Relaxed structures: I4/mmm SrO2(001) on Cmc21 Si2N2O(110)

2 cells of SrO2(001) on 1 of Si2N2O(110), with [1-10] along [001]; the film is strained by +4.5% and −2.9% in the plane and +0.1% along its normal. The learned potential PET-MAD placed the film on the substrate, for up to three pairs of terminations. DFT then relaxed up to 6 Å on each side of the interface, with the rest of the substrate held and the rest of the film rigid, and the same atoms of each slab alone.

The interface (16 N, 32 O, 16 Si and 12 Sr atoms), relaxed in r2SCAN+rVV10:
76
Lattice="4.8488 0 0 0 5.2174 0 0 0 50.4" pbc="T T F"
N 0.728 2.259 6.8
Si 2.231 2.621 7.216
O 2.815 4.103 7.326
N 3.181 1.462 7.958
Si 0.028 1.683 8.2
Si 2.426 0.007 8.479
N 0.745 0.19 8.767
O 0.22 2.77 9.434
Si 4.846 4.314 9.885
N 3.168 4.71 9.944
N 0.747 4.506 11.424
Si 2.42 4.879 11.487
O 2.679 1.174 12.018
N 3.174 3.775 12.578
Si 4.848 4.005 12.894
Si 2.423 2.328 13.132
N 0.749 2.558 13.448
O 0.255 5.16 14.008
Si 4.848 1.455 14.544
N 3.174 1.84 14.609
N 0.749 1.605 16.086
Si 2.423 1.991 16.151
O 2.679 3.503 16.686
N 3.174 0.887 17.246
Si 4.848 1.118 17.563
Si 2.423 4.658 17.8
N 0.749 4.888 18.116
O 0.255 2.272 18.677
Si 4.843 3.783 19.21
N 3.168 4.149 19.269
N 0.736 3.969 20.764
Si 2.42 4.364 20.803
O 2.631 0.706 21.196
N 3.163 3.279 21.935
Si 4.845 3.447 22.224
Si 2.447 1.761 22.44
N 0.75 1.984 22.727
O 0.348 4.523 23.455
Si 4.752 0.868 23.688
N 3.157 1.165 23.817
O 0.611 1.32 25.225
O 2.807 3.864 25.624
Sr 0.378 3.608 26.128
Sr 2.763 1.072 26.27
O 0.309 0.828 26.622
O 2.795 3.503 27.072
O 2.816 1.13 28.802
O 0.388 3.793 28.8
Sr 2.814 3.669 29.498
Sr 0.391 1.054 29.603
O 2.814 0.96 30.279
O 0.39 3.568 30.279
O 0.389 0.96 32.101
O 2.814 3.569 32.101
Sr 2.814 0.961 32.851
Sr 0.39 3.57 32.851
O 0.39 0.96 33.601
O 2.814 3.568 33.601
O 2.814 0.96 35.423
O 0.389 3.569 35.423
Sr 0.39 0.961 36.173
Sr 2.814 3.57 36.173
O 2.814 0.96 36.923
O 0.39 3.568 36.923
O 0.389 0.96 38.745
O 2.814 3.569 38.745
Sr 2.812 0.961 39.485
Sr 0.387 3.57 39.485
O 0.386 0.961 40.236
O 2.81 3.569 40.236
O 2.814 0.961 42.068
O 0.389 3.57 42.068
Sr 0.39 0.952 42.781
Sr 2.814 3.561 42.781
O 2.814 0.944 43.577
O 0.389 3.553 43.577

The strained slab of I4/mmm SrO2(001) alone (24 O and 12 Sr atoms), relaxed in r2SCAN+rVV10:
36
Lattice="4.8488 0 0 0 5.2174 0 0 0 32" pbc="T T F"
O 0.398 1.062 6.967
O 2.823 3.671 6.967
Sr 2.823 1.089 7.767
Sr 0.399 3.698 7.767
O 0.398 1.131 8.467
O 2.823 3.74 8.467
O 2.822 1.251 10.298
O 0.398 3.859 10.298
Sr 0.398 1.094 11.024
Sr 2.822 3.702 11.023
O 2.822 0.969 11.758
O 0.398 3.578 11.758
O 0.398 0.969 13.58
O 2.822 3.578 13.58
Sr 2.822 0.97 14.33
Sr 0.398 3.579 14.33
O 0.398 0.969 15.08
O 2.822 3.578 15.08
O 2.822 0.969 16.902
O 0.398 3.578 16.902
Sr 0.398 0.97 17.652
Sr 2.822 3.579 17.652
O 2.822 0.969 18.402
O 0.398 3.578 18.402
O 0.398 0.969 20.224
O 2.822 3.578 20.224
Sr 2.82 0.97 20.964
Sr 0.396 3.579 20.964
O 0.394 0.97 21.715
O 2.818 3.578 21.715
O 2.822 0.971 23.547
O 0.398 3.579 23.547
Sr 0.398 0.961 24.26
Sr 2.822 3.57 24.26
O 2.822 0.953 25.056
O 0.398 3.562 25.056
